Relaxed structures from a DFT study of the reaction InCH3(g) + H* → InH(CH3)* (insertion in a surface bond) at a surface P atom on H-covered GaP(001)-2×2

They can include metastable forms and reference structures, such as a clean host or a free molecule. Learned potentials proposed many of the starting structures, and made any amorphous part.

A slab (CGa24H19InP32), relaxed in r2SCAN+rVV10 with the first 28 atoms held:
77
Lattice="10.8736 0 0 0 10.8736 0 0 0 27.5" pbc="T T F"
H 0.59 0.59 6
H 6.027 0.59 6
H 2.128 2.128 6
H 7.565 2.128 6
H 4.846 4.846 6
H 10.283 4.846 6
H 0.59 6.027 6
H 6.027 6.027 6
H 2.128 7.565 6
H 7.565 7.565 6
H 4.846 10.283 6
H 10.283 10.283 6
P 1.359 1.359 6.929
P 6.796 1.359 6.929
P 4.078 4.078 6.929
P 9.514 4.078 6.929
P 1.359 6.796 6.929
P 6.796 6.796 6.929
P 4.078 9.514 6.929
P 9.514 9.514 6.929
Ga 2.718 0 8.288
Ga 8.155 0 8.288
Ga 0 2.718 8.288
Ga 5.437 2.718 8.288
Ga 2.718 5.437 8.288
Ga 8.155 5.437 8.288
Ga 0 8.155 8.288
Ga 5.437 8.155 8.288
P 9.464 1.432 9.648
P 6.866 4.029 9.64
P 1.355 4.109 9.642
P 4.028 6.871 9.647
P 1.429 9.469 9.642
P 6.791 9.548 9.643
P 4.116 1.349 9.653
P 9.55 6.789 9.654
Ga 0.023 0.02 10.845
Ga 5.469 5.465 10.838
Ga 2.775 2.777 10.9
Ga 8.214 8.222 10.905
Ga 5.481 0.023 11.127
Ga 0.038 5.454 11.12
Ga 8.198 2.774 11.161
Ga 2.773 8.224 11.161
P 1.388 1.391 12.137
P 6.828 6.832 12.136
P 4.131 4.135 12.174
P 9.551 9.583 12.191
P 6.839 1.389 12.585
P 9.558 4.114 12.587
P 1.4 6.838 12.56
P 4.14 9.556 12.604
Ga 2.674 0.227 13.703
Ga 0.088 2.526 13.718
Ga 5.29 2.831 13.722
Ga 2.973 5.44 13.722
Ga 8.136 5.688 13.701
Ga 5.563 7.974 13.74
Ga 10.708 8.25 13.714
Ga 8.393 10.854 13.796
P 1.984 3.527 14.815
P 0.777 10.171 14.849
P 6.21 4.765 14.851
P 7.499 8.887 14.871
P 3.549 1.96 15.084
P 9.067 7.312 15.131
P 10.094 0.877 15.182
P 4.634 6.325 15.164
H 7.092 1.684 15.82
H 5.962 0.319 15.971
H 1.684 3.827 16.165
H 6.573 4.46 16.186
H 7.174 9.178 16.211
H 1.137 9.847 16.178
C 6.475 1.114 16.524
H 7.148 0.663 17.258
In 4.928 2.464 17.552

A slab (CGa24H19InP32), relaxed in r2SCAN+rVV10 with the first 28 atoms held:
77
Lattice="10.8736 0 0 0 10.8736 0 0 0 27.5" pbc="T T F"
H 0.59 0.59 6
H 6.027 0.59 6
H 2.128 2.128 6
H 7.565 2.128 6
H 4.846 4.846 6
H 10.283 4.846 6
H 0.59 6.027 6
H 6.027 6.027 6
H 2.128 7.565 6
H 7.565 7.565 6
H 4.846 10.283 6
H 10.283 10.283 6
P 1.359 1.359 6.929
P 6.796 1.359 6.929
P 4.078 4.078 6.929
P 9.514 4.078 6.929
P 1.359 6.796 6.929
P 6.796 6.796 6.929
P 4.078 9.514 6.929
P 9.514 9.514 6.929
Ga 2.718 0 8.288
Ga 8.155 0 8.288
Ga 0 2.718 8.288
Ga 5.437 2.718 8.288
Ga 2.718 5.437 8.288
Ga 8.155 5.437 8.288
Ga 0 8.155 8.288
Ga 5.437 8.155 8.288
P 4.115 1.349 9.65
P 6.868 4.029 9.643
P 1.352 4.111 9.642
P 9.552 6.786 9.649
P 1.43 9.466 9.642
P 6.79 9.548 9.642
P 9.464 1.434 9.651
P 4.028 6.87 9.651
Ga 0.029 0.024 10.843
Ga 5.468 5.462 10.841
Ga 2.77 2.774 10.896
Ga 8.213 8.216 10.895
Ga 5.476 0.023 11.123
Ga 0.036 5.456 11.122
Ga 8.206 2.784 11.17
Ga 2.768 8.22 11.167
P 1.391 1.391 12.139
P 6.838 6.827 12.133
P 4.128 4.126 12.171
P 9.564 9.567 12.176
P 6.836 1.395 12.579
P 9.568 4.124 12.605
P 1.39 6.835 12.573
P 4.127 9.566 12.599
Ga 2.688 0.259 13.723
Ga 0.11 2.533 13.729
Ga 5.26 2.808 13.729
Ga 2.938 5.398 13.722
Ga 8.141 5.704 13.722
Ga 5.577 8.005 13.706
Ga 10.698 8.254 13.736
Ga 8.408 10.854 13.742
P 6.217 4.747 14.836
P 2.031 3.474 14.857
P 7.476 8.923 14.861
P 0.769 10.185 14.853
P 4.65 6.324 15.089
P 10.074 0.885 15.163
P 3.603 1.906 15.153
P 9.038 7.348 15.162
H 1.71 3.81 16.192
H 6.535 4.451 16.189
H 7.105 9.207 16.197
H 1.111 9.865 16.187
H 4.088 3.98 17.557
In 5.442 6.499 17.883
H 2.972 5.2 18.192
C 3.993 4.809 18.265
H 4.132 4.412 19.273

A slab (CGa24H19InP32), relaxed in r2SCAN+rVV10 with the first 28 atoms held:
77
Lattice="10.8736 0 0 0 10.8736 0 0 0 27.5" pbc="T T F"
H 0.59 0.59 6
H 6.027 0.59 6
H 2.128 2.128 6
H 7.565 2.128 6
H 4.846 4.846 6
H 10.283 4.846 6
H 0.59 6.027 6
H 6.027 6.027 6
H 2.128 7.565 6
H 7.565 7.565 6
H 4.846 10.283 6
H 10.283 10.283 6
P 1.359 1.359 6.929
P 6.796 1.359 6.929
P 4.078 4.078 6.929
P 9.514 4.078 6.929
P 1.359 6.796 6.929
P 6.796 6.796 6.929
P 4.078 9.514 6.929
P 9.514 9.514 6.929
Ga 2.718 0 8.288
Ga 8.155 0 8.288
Ga 0 2.718 8.288
Ga 5.437 2.718 8.288
Ga 2.718 5.437 8.288
Ga 8.155 5.437 8.288
Ga 0 8.155 8.288
Ga 5.437 8.155 8.288
P 4.114 1.349 9.649
P 6.868 4.03 9.643
P 1.352 4.111 9.642
P 9.551 6.786 9.65
P 1.431 9.467 9.642
P 6.789 9.548 9.642
P 9.464 1.434 9.651
P 4.028 6.871 9.651
Ga 0.031 0.026 10.843
Ga 5.467 5.462 10.841
Ga 2.769 2.773 10.895
Ga 8.211 8.216 10.896
Ga 5.475 0.023 11.123
Ga 0.035 5.457 11.123
Ga 8.205 2.784 11.169
Ga 2.77 8.222 11.167
P 1.39 1.393 12.141
P 6.831 6.831 12.136
P 4.13 4.12 12.168
P 9.566 9.566 12.174
P 6.836 1.393 12.577
P 9.565 4.125 12.606
P 1.394 6.834 12.57
P 4.125 9.571 12.602
Ga 2.691 0.269 13.73
Ga 0.113 2.539 13.733
Ga 5.262 2.805 13.73
Ga 2.941 5.392 13.713
Ga 8.137 5.708 13.72
Ga 5.57 8.009 13.715
Ga 10.708 8.259 13.732
Ga 8.413 10.858 13.737
P 6.212 4.742 14.837
P 2.032 3.481 14.86
P 7.482 8.925 14.857
P 0.771 10.19 14.854
P 4.635 6.31 15.091
P 10.073 0.889 15.162
P 3.605 1.917 15.163
P 9.046 7.35 15.153
H 1.726 3.835 16.195
H 6.526 4.437 16.188
H 7.132 9.231 16.193
H 1.106 9.865 16.189
H 6.961 6.888 17.598
In 4.46 5.511 17.887
H 5.699 8.017 18.116
C 6.104 7.01 18.267
H 6.461 6.938 19.296
